Relaxed surfaces of CdZnSi2As4 (I-4)

Miller indices refer to the conventional cell with roughly a = 5.7 Å, c = 10.9 Å. A slab's termination, or an adsorbate's site, needn't be the most stable one. Unless it was free, the lattice is the bulk crystal's, which may come from another functional.

A (102) slab (24 As, 6 Cd, 12 Si and 6 Zn atoms), relaxed in r2SCAN with the first 16 atoms held:
48
Lattice="5.7554 0 0 0 15.8951 0 0 0 24.5318" pbc="T T F"
As 4.471 1.8 11.159
Si 0 3.78 11.242
Zn 0 7.753 11.242
As 4.162 9.657 11.246
Cd 0 11.727 11.242
As 4.254 13.864 11.175
Si 0 15.701 11.242
As 4.379 5.693 11.388
As 1.593 7.664 13.144
Cd 2.878 1.696 13.227
As 1.376 3.832 13.16
Si 2.878 5.67 13.227
Si 2.878 9.643 13.227
Zn 2.878 13.617 13.227
As 1.285 15.521 13.23
As 1.502 11.556 13.373
As 3.996 2.298 6.949
As 4.526 5.977 6.918
As 3.948 13.758 7.069
As 4.159 9.756 7.288
Cd 5.248 0.051 7.61
Si 5.293 3.934 7.764
Si 5.425 7.902 7.842
Zn 5.338 11.908 7.77
Cd 2.964 5.816 9.144
Zn 2.936 1.809 9.183
As 1.587 11.846 9.16
Si 2.948 13.809 9.156
As 1.314 3.77 9.278
As 1.46 7.954 9.252
Si 2.863 9.884 9.268
As 1.487 15.706 9.346
Zn 0.001 3.665 15.221
As 4.186 5.551 15.18
As 4.276 9.685 15.159
As 4.456 13.504 15.157
Si 0.003 15.453 15.223
As 4.479 1.57 15.344
Si 0.055 11.527 15.301
Cd 0.141 7.603 15.381
Si 2.52 1.632 16.497
Si 2.45 5.577 16.724
Zn 2.4 9.477 16.776
Cd 2.483 13.318 16.855
As 1.287 15.696 17.192
As 1.449 3.548 17.295
As 0.947 11.313 17.43
As 1.515 7.358 17.703

A (103) slab (32 As, 8 Cd, 16 Si and 8 Zn atoms), relaxed in r2SCAN with the first 22 atoms held:
64
Lattice="10.6231 0 0 3.1182 11.0804 0 0 0 26.7189" pbc="T T F"
As 4.131 0.492 11.419
As 5.69 6.033 11.419
Cd 7.215 3.949 11.817
Cd 8.774 9.489 11.817
As 9.651 4.823 12.166
As 11.21 10.363 12.166
Si 10.967 2.893 12.588
Si 12.526 8.433 12.588
As 2.591 3.595 12.894
As 4.15 9.135 12.894
Si 4.096 1.837 13.359
Si 5.655 7.377 13.359
As 6.248 2.661 13.874
As 7.807 8.201 13.874
Zn 7.849 0.781 14.131
Zn 9.408 6.321 14.131
As 10.077 1.809 14.504
As 11.636 7.349 14.504
Cd 2.537 5.265 14.902
Cd 4.096 10.805 14.902
As 3.415 0.599 15.251
As 4.974 6.139 15.251
As 4.931 0.254 7.733
As 5.962 5.258 7.884
As 10.42 4.783 8.121
As 11.861 10.532 8.11
Si 2.697 0.061 8.238
Zn 8.091 4.135 8.471
Zn 9.634 9.651 8.522
Cd 1.342 2.649 8.62
As 4.072 3.829 8.918
Cd 2.591 8.578 9.006
As 5.189 9.009 8.964
Si 6.521 7.011 9.45
Si 5.084 1.757 9.541
As 8.784 7.724 9.767
As 7.344 2.262 9.873
Si 8.785 0.452 10.206
Si 10.325 5.924 10.154
As 10.925 1.358 10.786
As 12.465 6.832 10.784
Zn 3.49 4.978 10.991
Zn 4.994 10.556 10.999
Si 7.895 9.743 15.625
Si 6.209 4.206 15.694
As 8.472 4.923 16.03
As 10.13 10.49 16.052
Si 9.87 3.079 16.47
Si 11.634 8.678 16.457
As 1.496 3.731 16.872
As 3.236 9.36 17.015
Zn 3.334 2.109 17.197
Zn 4.915 7.498 17.291
As 7.044 8.78 17.641
Cd 8.9 6.857 17.718
As 5.253 3.526 17.77
Si 2.082 5.602 18.007
Si 0.29 0.23 18.18
Cd 6.667 1.03 18.163
As 9.29 1.885 18.465
As 11.319 7.438 18.492
Si 7.32 10.878 18.717
As 4.257 5.597 18.826
As 2.261 0.934 19.257
